Relaxed structures: Fm-3m RbCl(100) on R-3m MgCN2(01-12)

3 cells of RbCl(100) on 4 of MgCN2(01-12), with [001] along [2-1-10]; the film is strained by +3.0% and −1.0% in the plane and +0.1% along its normal. The learned potential PET-MAD placed the film on the substrate, for up to three pairs of terminations. DFT then relaxed up to 6 Å on each side of the interface, with the rest of the substrate held and the rest of the film rigid, and the same atoms of each slab alone.

The interface (28 C, 18 Cl, 28 Mg, 56 N and 18 Rb atoms), relaxed in r2SCAN+rVV10:
148
Lattice="-6.4857 0 0 -3.2429 -10.1284 0 0 0 50.4" pbc="T T F"
N -8.109 -7.65 7.452
N -4.866 -7.65 7.452
N -4.866 -2.586 7.452
N -1.623 -2.586 7.452
C -8.107 -8.814 7.778
C -4.864 -8.814 7.778
C -4.864 -3.75 7.778
C -1.621 -3.75 7.778
Mg -6.487 -6.347 7.891
Mg -3.244 -6.347 7.891
Mg -6.487 -1.283 7.891
Mg -3.244 -1.283 7.891
N -8.108 -9.995 8.145
N -4.865 -9.995 8.145
N -4.865 -4.931 8.145
N -1.622 -4.931 8.145
N -6.487 -6.572 10.024
N -3.244 -6.572 10.024
N -6.487 -1.508 10.024
N -3.244 -1.508 10.024
C -6.487 -7.718 10.437
C -3.244 -7.718 10.437
Mg -8.108 -5.183 10.386
Mg -4.866 -5.183 10.386
C -6.487 -2.654 10.437
C -3.244 -2.654 10.437
Mg -4.866 -0.119 10.386
Mg -1.623 -0.119 10.386
N -6.486 -8.866 10.849
N -3.243 -8.866 10.849
N -6.486 -3.801 10.849
N -3.243 -3.801 10.849
N -8.107 -5.547 12.568
N -4.864 -5.547 12.568
N -4.864 -0.482 12.568
N -1.621 -0.482 12.568
Mg -6.486 -9.217 13.022
Mg -3.243 -9.217 13.022
C -8.107 -6.685 13.022
C -4.864 -6.685 13.022
Mg -6.486 -4.153 13.022
Mg -3.243 -4.153 13.022
C -4.864 -1.621 13.022
C -1.621 -1.621 13.022
N -8.107 -7.824 13.475
N -4.864 -7.824 13.475
N -4.864 -2.76 13.475
N -1.621 -2.76 13.475
N -6.486 -9.572 15.178
N -3.243 -9.572 15.178
N -6.486 -4.508 15.178
N -3.243 -4.508 15.178
Mg -8.107 -8.179 15.631
Mg -4.864 -8.179 15.631
C -6.486 -5.647 15.631
C -3.243 -5.647 15.631
Mg -4.864 -3.115 15.631
Mg -1.621 -3.115 15.631
C -6.486 -0.583 15.631
C -3.243 -0.583 15.631
N -6.486 -6.786 16.084
N -3.243 -6.786 16.084
N -6.486 -1.721 16.084
N -3.243 -1.721 16.084
N -8.107 -8.534 17.787
N -4.864 -8.534 17.787
N -4.864 -3.47 17.787
N -1.621 -3.47 17.787
C -8.107 -9.673 18.24
C -4.864 -9.673 18.24
Mg -6.486 -7.141 18.24
Mg -3.243 -7.141 18.24
C -4.864 -4.609 18.24
C -1.621 -4.609 18.24
Mg -6.486 -2.077 18.24
Mg -3.243 -2.077 18.24
N -8.107 -5.747 18.693
N -4.864 -5.747 18.693
N -4.864 -0.683 18.693
N -1.621 -0.683 18.693
N -6.485 -7.48 20.421
N -3.242 -7.488 20.418
N -6.485 -2.431 20.431
N -3.242 -2.392 20.419
C -6.485 -8.635 20.816
C -3.242 -3.55 20.8
C -3.242 -8.631 20.853
Mg -8.097 -6.099 20.874
Mg -4.873 -6.099 20.874
C -6.485 -3.577 20.87
Mg -4.887 -1.038 20.877
Mg -1.597 -1.038 20.877
N -6.484 -9.792 21.206
N -3.242 -4.709 21.184
N -3.242 -9.771 21.293
N -6.485 -4.717 21.303
N -8.152 -6.352 23.102
N -4.817 -6.352 23.101
N -4.871 -1.295 23.149
N -1.611 -1.295 23.15
Mg -6.484 -10.041 23.292
Mg -3.241 -4.899 23.259
Mg -3.241 -9.971 23.487
C -8.097 -7.534 23.46
C -4.872 -7.534 23.46
C -4.858 -2.481 23.503
C -1.624 -2.481 23.504
Mg -6.484 -5.023 23.552
N -8.04 -8.696 23.797
N -4.928 -8.696 23.798
N -4.86 -3.646 23.841
N -1.623 -3.646 23.842
Cl -6.479 -5.785 26.172
Rb -6.48 -2.505 26.506
Cl -3.237 -9.401 26.58
Rb -6.48 -9.131 26.608
Rb -3.235 -5.772 26.551
Cl -3.238 -2.314 26.733
Rb -3.232 -9.27 29.82
Cl -6.475 -9.115 29.846
Cl -3.232 -5.854 29.755
Rb -6.475 -5.804 29.794
Cl -6.476 -2.509 29.832
Rb -3.233 -2.403 29.868
Rb -6.472 -9.206 33.092
Cl -3.229 -9.206 33.092
Cl -6.472 -5.83 33.092
Rb -3.229 -5.83 33.092
Rb -6.472 -2.454 33.092
Cl -3.229 -2.454 33.092
Cl -6.472 -9.206 36.37
Rb -3.229 -9.206 36.37
Rb -6.472 -5.83 36.37
Cl -3.229 -5.83 36.37
Cl -6.472 -2.454 36.37
Rb -3.229 -2.454 36.37
Rb -6.463 -9.197 39.651
Cl -3.223 -9.201 39.662
Cl -6.466 -5.825 39.662
Rb -3.22 -5.821 39.651
Rb -6.463 -2.445 39.651
Cl -3.223 -2.449 39.662
Cl -6.472 -9.201 42.908
Rb -3.228 -9.201 42.903
Rb -6.471 -5.825 42.903
Cl -3.229 -5.825 42.908
Cl -6.472 -2.449 42.908
Rb -3.228 -2.449 42.903

The strained slab of Fm-3m RbCl(100) alone (18 Cl and 18 Rb atoms), relaxed in r2SCAN+rVV10:
36
Lattice="-6.4857 0 0 -3.2429 -10.1284 0 0 0 30.24" pbc="T T F"
Cl -3.225 -9.187 6.946
Cl -6.468 -5.808 6.941
Rb -6.467 -2.442 6.948
Cl -3.225 -2.436 6.946
Rb -6.467 -9.182 6.957
Rb -3.226 -5.806 6.962
Cl -6.47 -9.199 10.195
Rb -3.226 -9.222 10.2
Rb -6.468 -5.823 10.199
Cl -3.226 -5.825 10.198
Cl -6.47 -2.45 10.191
Rb -3.226 -2.441 10.203
Rb -6.468 -9.206 13.483
Cl -3.226 -9.206 13.483
Cl -6.468 -5.83 13.483
Rb -3.226 -5.83 13.483
Rb -6.468 -2.454 13.483
Cl -3.226 -2.454 13.483
Cl -6.468 -9.206 16.762
Rb -3.226 -9.206 16.762
Rb -6.468 -5.83 16.762
Cl -3.226 -5.83 16.762
Cl -6.468 -2.454 16.762
Rb -3.226 -2.454 16.762
Rb -6.46 -9.197 20.042
Rb -3.217 -5.821 20.042
Rb -6.46 -2.445 20.042
Cl -3.22 -9.201 20.054
Cl -6.463 -5.825 20.054
Cl -3.22 -2.449 20.054
Cl -6.469 -9.201 23.299
Rb -3.225 -9.202 23.294
Rb -6.468 -5.825 23.294
Cl -3.226 -5.825 23.299
Cl -6.469 -2.449 23.299
Rb -3.225 -2.449 23.294
